Relaxed structures from a DFT study of Pb on Si's site at the I3 (T2) stacking fault on (0001) in Si (P63/mmc)

They can include metastable forms, forms that only their symmetry keeps from distorting, and reference structures, such as a clean host or a free molecule. Many lattices were held, and may come from another functional. Learned potentials proposed many of the starting structures, and made any amorphous part.

A periodic cell with the fault and a point defect at one site (1 Pb and 239 Si atoms), relaxed in r2SCAN:
240
Lattice="11.487 -6.632 0 0 13.264 0 0 0 31.6319" pbc="T T T"
Si 9.567 -3.315 0.018
Si 0.004 0.002 0.014
Si 7.655 0.001 0.014
Si 11.482 0.003 0.018
Si 9.578 3.317 0.018
Si 3.83 6.628 0.014
Si 7.664 6.636 0.018
Si 1.913 9.941 0.018
Si 5.745 9.941 0.018
Si 3.829 -0.206 2.318
Si 1.737 3.419 2.318
Si 5.921 3.419 2.318
Si 9.538 -3.308 2.389
Si 0.008 0.004 2.385
Si 7.651 0.004 2.385
Si 11.462 0.024 2.389
Si 9.607 3.325 2.389
Si 3.83 6.623 2.385
Si 7.684 6.657 2.389
Si 1.904 9.913 2.389
Si 5.753 9.914 2.389
Si 7.658 -4.422 3.196
Si 11.434 -4.415 3.189
Si 5.765 -1.154 3.189
Si 9.564 -1.101 3.188
Pb 3.829 2.211 3.208
Si 7.711 2.217 3.189
Si 9.582 5.531 3.188
Si 1.883 5.57 3.189
Si 5.776 5.57 3.189
Si 0 8.842 3.196
Si 3.829 8.833 3.188
Si 1.894 12.109 3.189
Si 7.658 -4.421 5.563
Si 1.916 -1.106 5.562
Si 5.741 -1.106 5.562
Si 9.571 -1.105 5.56
Si 0 2.213 5.562
Si 7.658 2.213 5.562
Si 1.913 5.526 5.562
Si 5.745 5.526 5.562
Si 9.574 5.527 5.56
Si 0 8.842 5.564
Si 3.829 8.842 5.56
Si 3.829 2.211 5.786
Si 5.743 -3.317 6.363
Si 9.572 -3.316 6.363
Si 0.001 0.001 6.362
Si 3.828 -0.03 6.411
Si 7.657 0 6.361
Si 11.485 0 6.364
Si 1.888 3.332 6.411
Si 5.769 3.331 6.411
Si 9.572 3.316 6.363
Si 3.829 6.631 6.362
Si 7.659 6.632 6.363
Si 1.914 9.948 6.363
Si 9.57 -3.314 8.733
Si 0.002 0.002 8.734
Si 7.654 0.002 8.733
Si 11.484 0.001 8.734
Si 9.574 3.318 8.733
Si 3.828 6.629 8.733
Si 7.66 6.633 8.733
Si 1.914 9.946 8.733
Si 5.742 9.946 8.733
Si 3.828 -0.02 8.769
Si 1.896 3.327 8.769
Si 5.761 3.327 8.768
Si 7.658 -4.421 9.531
Si 11.476 -4.423 9.547
Si 5.751 -1.113 9.547
Si 9.569 -1.104 9.532
Si 3.829 2.211 9.531
Si 7.668 2.208 9.547
Si 1.911 5.538 9.547
Si 5.746 5.538 9.547
Si 9.575 5.528 9.532
Si 0 8.843 9.532
Si 3.828 8.841 9.532
Si 1.906 12.151 9.547
Si 7.657 -4.421 11.902
Si 11.482 -4.423 11.913
Si 5.747 -1.108 11.913
Si 9.572 -1.105 11.903
Si 3.829 2.211 11.902
Si 7.662 2.209 11.913
Si 1.914 5.532 11.913
Si 5.743 5.532 11.913
Si 9.572 5.527 11.903
Si -0.001 8.843 11.903
Si 3.828 8.843 11.903
Si 1.909 12.156 11.913
Si 9.569 -3.314 12.7
Si 3.828 0 12.697
Si 7.66 -0.001 12.704
Si 11.484 0.002 12.701
Si 1.913 3.317 12.697
Si 5.743 3.317 12.697
Si 9.575 3.318 12.7
Si 3.828 6.636 12.704
Si 7.66 6.634 12.7
Si 11.484 6.631 12.705
Si 1.913 9.945 12.701
Si 5.743 9.946 12.7
Si 5.744 -3.317 15.049
Si 9.571 -3.315 15.049
Si 3.829 0 15.046
Si 11.486 0.001 15.05
Si 1.915 3.316 15.046
Si 5.744 3.317 15.047
Si 9.574 3.317 15.049
Si 7.659 6.633 15.049
Si 1.915 9.947 15.05
Si -0.001 0 15.052
Si 7.659 0 15.052
Si 3.829 6.634 15.052
Si 9.572 -5.525 15.843
Si 3.829 -2.21 15.84
Si 7.657 -2.211 15.843
Si 1.915 1.106 15.84
Si 5.743 1.106 15.84
Si 9.572 1.107 15.843
Si 0 4.422 15.84
Si 3.829 4.421 15.84
Si 7.658 4.422 15.84
Si 1.914 7.737 15.843
Si 5.744 7.737 15.843
Si 0.001 11.053 15.843
Si 9.573 -5.527 18.213
Si 3.829 -2.21 18.21
Si 7.658 -2.211 18.212
Si 1.915 1.105 18.211
Si 5.744 1.105 18.21
Si 9.573 1.105 18.213
Si 0.001 4.421 18.211
Si 3.829 4.421 18.211
Si 7.658 4.421 18.211
Si 1.915 7.737 18.213
Si 5.744 7.737 18.213
Si 0 11.053 18.213
Si 5.744 -3.315 19.003
Si 9.574 -3.316 19.003
Si 0.001 0.001 19.004
Si 3.83 0.001 19.004
Si 7.658 0.001 19.004
Si 1.915 3.316 19.004
Si 5.744 3.316 19.004
Si 9.572 3.316 19.004
Si 0.001 6.632 19.004
Si 3.83 6.631 19.004
Si 7.658 6.632 19.003
Si 1.915 9.949 19.004
Si 5.744 -3.316 21.352
Si 9.574 -3.317 21.352
Si 0.001 0 21.354
Si 3.83 0 21.353
Si 7.658 0 21.353
Si 1.916 3.315 21.353
Si 5.744 3.315 21.354
Si 9.572 3.315 21.352
Si 0.001 6.631 21.352
Si 3.83 6.63 21.353
Si 7.658 6.631 21.352
Si 1.915 9.949 21.352
Si 7.659 -4.422 22.143
Si 1.916 -1.105 22.147
Si 5.744 -1.105 22.147
Si 9.573 -1.106 22.142
Si 0.001 2.211 22.147
Si 3.83 2.21 22.148
Si 7.658 2.211 22.147
Si 1.915 5.525 22.147
Si 5.744 5.525 22.147
Si 9.573 5.526 22.143
Si 0.001 8.842 22.143
Si 3.83 8.842 22.143
Si 7.659 -4.422 24.511
Si 1.917 -1.106 24.516
Si 5.743 -1.106 24.516
Si 9.574 -1.106 24.51
Si 0.002 2.211 24.516
Si 3.83 2.21 24.518
Si 7.658 2.211 24.516
Si 1.915 5.525 24.516
Si 5.745 5.525 24.516
Si 9.574 5.526 24.51
Si 0.001 8.842 24.511
Si 3.83 8.842 24.51
Si 9.572 -3.315 25.308
Si 3.83 0.001 25.318
Si 7.66 -0.001 25.307
Si 1.917 3.315 25.318
Si 5.743 3.315 25.318
Si 9.575 3.317 25.309
Si -0.001 6.632 25.309
Si 3.83 6.633 25.307
Si 7.661 6.632 25.308
Si 1.916 9.946 25.309
Si 5.744 9.946 25.309
Si 0 13.263 25.308
Si 9.57 -3.315 27.675
Si 3.83 0.001 27.687
Si 7.662 -0.003 27.672
Si 11.484 0.001 27.675
Si 1.916 3.315 27.688
Si 5.743 3.315 27.688
Si 9.576 3.317 27.675
Si 3.83 6.636 27.673
Si 7.662 6.633 27.675
Si 11.484 6.629 27.673
Si 1.915 9.944 27.675
Si 5.744 9.944 27.675
Si 7.659 -4.422 28.476
Si 11.481 -4.425 28.468
Si 5.75 -1.11 28.468
Si 9.574 -1.106 28.479
Si 3.83 2.21 28.499
Si 7.666 2.207 28.468
Si 1.915 5.534 28.468
Si 5.746 5.534 28.468
Si 9.573 5.526 28.479
Si 0.001 8.842 28.476
Si 3.83 8.843 28.479
Si 1.909 12.154 28.468
Si 7.659 -4.422 30.845
Si 11.473 -4.424 30.832
Si 5.753 -1.117 30.831
Si 9.57 -1.105 30.849
Si 7.673 2.208 30.831
Si 1.91 5.541 30.831
Si 5.75 5.541 30.831
Si 9.576 5.527 30.849
Si 0 8.842 30.845
Si 3.829 8.84 30.849
Si 1.906 12.147 30.832
Si 3.83 2.211 30.877
Si 3.83 -0.031 31.611
Si 1.888 3.332 31.611
Si 5.771 3.332 31.611

A periodic cell with the fault and a point defect at one site (1 Pb and 239 Si atoms), relaxed in r2SCAN:
240
Lattice="11.487 -6.632 0 0 13.264 0 0 0 31.6319" pbc="T T T"
Si 5.751 -3.32 0.02
Si 9.551 -3.268 0.021
Pb 0 -0.001 0.041
Si 3.882 -0.007 0.021
Si 7.658 0 0.027
Si 5.735 3.311 0.02
Si 9.54 3.272 0.021
Si 1.935 3.365 0.021
Si 0.001 6.64 0.02
Si 3.829 6.632 0.027
Si 7.605 6.625 0.021
Si 1.946 9.904 0.021
Si 5.745 -3.316 2.391
Si 9.574 -3.315 2.394
Si 3.829 -0.002 2.394
Si 7.659 0 2.395
Si 1.913 3.317 2.394
Si 5.742 3.315 2.391
Si 9.571 3.316 2.394
Si 0.001 6.633 2.392
Si 3.829 6.632 2.395
Si 7.658 6.63 2.394
Si 1.917 9.948 2.394
Si 0 -0.001 2.619
Si 7.659 -4.422 3.193
Si 1.941 -1.121 3.242
Si 5.744 -1.105 3.195
Si 9.573 -1.105 3.195
Si 0 2.241 3.243
Si 3.829 2.21 3.193
Si 7.658 2.211 3.195
Si 1.915 5.527 3.195
Si 5.744 5.526 3.195
Si 9.546 5.511 3.243
Si 0.001 8.843 3.193
Si 3.831 8.843 3.195
Si 7.662 -4.423 5.565
Si 1.933 -1.116 5.6
Si 5.746 -1.106 5.565
Si 9.574 -1.102 5.565
Si 0.001 2.231 5.601
Si 3.827 2.209 5.565
Si 7.656 2.21 5.565
Si 1.915 5.529 5.565
Si 5.742 5.525 5.565
Si 9.556 5.516 5.601
Si 0.001 8.846 5.565
Si 3.833 8.842 5.565
Si 5.747 -3.317 6.364
Si 9.566 -3.308 6.379
Si 0.001 0 6.365
Si 3.84 0.003 6.379
Si 7.659 0 6.364
Si 1.922 3.324 6.379
Si 5.741 3.315 6.364
Si 9.57 3.305 6.379
Si 0.001 6.635 6.365
Si 3.83 6.632 6.364
Si 7.648 6.635 6.379
Si 1.919 9.937 6.379
Si 5.744 -3.315 8.733
Si 9.569 -3.313 8.743
Si 0.001 0.001 8.734
Si 3.834 0.003 8.743
Si 7.659 0.001 8.733
Si 1.919 3.319 8.743
Si 5.745 3.317 8.733
Si 9.573 3.311 8.743
Si 0.001 6.632 8.734
Si 3.83 6.633 8.733
Si 7.654 6.635 8.743
Si 1.916 9.943 8.743
Si 7.656 -4.419 9.539
Si 1.916 -1.105 9.532
Si 5.747 -1.106 9.535
Si 9.573 -1.102 9.535
Si 0.001 2.212 9.532
Si 3.833 2.213 9.539
Si 7.657 2.21 9.535
Si 1.916 5.53 9.535
Si 5.742 5.526 9.535
Si 9.573 5.527 9.532
Si 0.001 8.84 9.539
Si 3.833 8.842 9.535
Si 7.658 -4.42 11.906
Si 1.915 -1.104 11.901
Si 5.745 -1.105 11.904
Si 9.573 -1.103 11.904
Si 0.001 2.212 11.902
Si 3.831 2.212 11.906
Si 7.658 2.211 11.904
Si 1.915 5.529 11.904
Si 5.743 5.527 11.904
Si 9.574 5.528 11.902
Si 0.001 8.842 11.906
Si 3.831 8.843 11.904
Si 5.744 -3.315 12.698
Si 9.573 -3.315 12.695
Si 0.001 0.001 12.695
Si 3.83 0.001 12.695
Si 7.659 0.001 12.697
Si 1.915 3.317 12.695
Si 5.745 3.317 12.698
Si 9.573 3.317 12.695
Si 0.001 6.632 12.699
Si 3.83 6.633 12.697
Si 7.659 6.632 12.695
Si 1.916 9.949 12.695
Si 5.744 -3.315 15.047
Si 9.574 -3.315 15.044
Si 0.001 0.001 15.045
Si 3.829 0.001 15.044
Si 7.659 0.001 15.046
Si 1.915 3.317 15.044
Si 5.745 3.317 15.047
Si 9.573 3.318 15.044
Si 0.001 6.632 15.047
Si 3.83 6.633 15.046
Si 7.659 6.633 15.044
Si 1.915 9.95 15.044
Si 9.573 -5.526 15.838
Si 3.829 -2.209 15.837
Si 7.659 -2.21 15.837
Si 1.915 1.106 15.838
Si 5.744 1.106 15.837
Si 9.573 1.107 15.837
Si 0.001 4.421 15.838
Si 3.829 4.422 15.837
Si 7.659 4.423 15.837
Si 1.915 7.739 15.837
Si 5.745 7.738 15.837
Si 0.001 11.054 15.838
Si 9.573 -5.526 18.209
Si 3.829 -2.21 18.207
Si 7.659 -2.211 18.207
Si 1.914 1.105 18.209
Si 5.742 1.105 18.207
Si 9.573 1.107 18.207
Si 0 4.421 18.207
Si 3.828 4.421 18.207
Si 7.659 4.422 18.207
Si 1.915 7.739 18.207
Si 5.745 7.737 18.207
Si 0 11.055 18.209
Si 5.744 -3.315 18.997
Si 9.574 -3.316 19.002
Si 0 0.001 19.003
Si 3.829 0 19.001
Si 7.658 0.001 18.997
Si 1.914 3.316 19.001
Si 5.744 3.317 18.997
Si 9.573 3.318 19.002
Si 0 6.633 18.997
Si 3.829 6.633 18.997
Si 7.659 6.632 19.001
Si 1.915 9.95 19.001
Si 5.743 -3.316 21.345
Si 7.657 0 21.346
Si 5.743 3.316 21.345
Si -0.001 6.632 21.345
Si 3.828 6.632 21.345
Si 9.573 -3.317 21.351
Si -0.001 0 21.353
Si 3.827 -0.001 21.351
Si 1.912 3.315 21.351
Si 9.571 3.317 21.351
Si 7.658 6.631 21.351
Si 1.914 9.949 21.351
Si 7.656 -4.42 22.138
Si 1.913 -1.105 22.149
Si 5.744 -1.107 22.139
Si 9.572 -1.104 22.139
Si 0 2.209 22.149
Si 3.83 2.211 22.138
Si 7.656 2.21 22.139
Si 1.914 5.528 22.139
Si 5.741 5.526 22.139
Si 9.573 5.527 22.149
Si -0.001 8.841 22.138
Si 3.83 8.842 22.138
Si 7.654 -4.419 24.505
Si 1.913 -1.105 24.52
Si 5.746 -1.108 24.507
Si 9.573 -1.102 24.507
Si 0 2.21 24.52
Si 3.833 2.213 24.505
Si 7.654 2.208 24.507
Si 1.914 5.53 24.507
Si 5.74 5.524 24.507
Si 9.573 5.527 24.52
Si -0.001 8.838 24.505
Si 3.832 8.841 24.506
Si 5.742 -3.316 25.311
Si 9.566 -3.312 25.3
Si -0.001 0 25.331
Si 3.836 0.003 25.3
Si 7.657 -0.001 25.307
Si 1.92 3.32 25.3
Si 5.744 3.316 25.311
Si 9.571 3.308 25.3
Si -0.001 6.63 25.311
Si 3.829 6.632 25.307
Si 7.65 6.635 25.3
Si 1.915 9.94 25.3
Si 5.745 -3.318 27.681
Si 9.562 -3.305 27.663
Si -0.001 -0.001 27.709
Si 3.843 0.002 27.663
Si 7.658 -0.001 27.675
Si 1.924 3.327 27.663
Si 5.741 3.314 27.681
Si 9.567 3.301 27.663
Si 0 6.634 27.681
Si 3.829 6.631 27.675
Si 7.643 6.634 27.663
Si 1.919 9.933 27.663
Si 1.941 -1.121 28.442
Si 0 2.241 28.442
Si 9.545 5.511 28.443
Si 7.661 -4.423 28.477
Si 5.749 -1.107 28.481
Si 9.571 -1.1 28.481
Si 3.826 2.208 28.477
Si 7.654 2.206 28.481
Si 1.916 5.532 28.481
Si 5.737 5.524 28.481
Si 0 8.845 28.478
Si 3.833 8.838 28.481
Si 7.665 -4.426 30.849
Si 2.092 -1.209 30.782
Si 3.821 2.206 30.849
Si 0 2.416 30.782
Si 9.395 5.423 30.782
Si 0 8.85 30.849
Si 5.778 -1.114 30.852
Si 9.563 -1.072 30.852
Si 7.633 2.185 30.852
Si 5.71 5.517 30.852
Si 1.925 5.56 30.852
Si 3.854 8.817 30.852
